Relaxed surfaces of TiWZn (P4/nmm)

Miller indices refer to the conventional cell with roughly a = 3.1 Å, c = 9.3 Å. A slab's termination, or an adsorbate's site, needn't be the most stable one. Unless it was free, the lattice is the bulk crystal's, which may come from another functional.

A (001) slab (4 Ti, 4 W and 4 Zn atoms), relaxed in r2SCAN:
12
Lattice="3.138 0 0 0 3.138 0 0 0 32.4617" pbc="T T F"
Zn 0.784 0.784 7.474
Ti 2.353 2.353 9.062
W 0.784 0.784 10.698
W 2.353 2.353 12.228
Ti 0.784 0.784 13.804
Zn 2.353 2.353 15.538
Zn 0.784 0.784 16.924
Ti 2.353 2.353 18.658
W 0.784 0.784 20.234
W 2.353 2.353 21.764
Ti 0.784 0.784 23.399
Zn 2.353 2.353 24.987
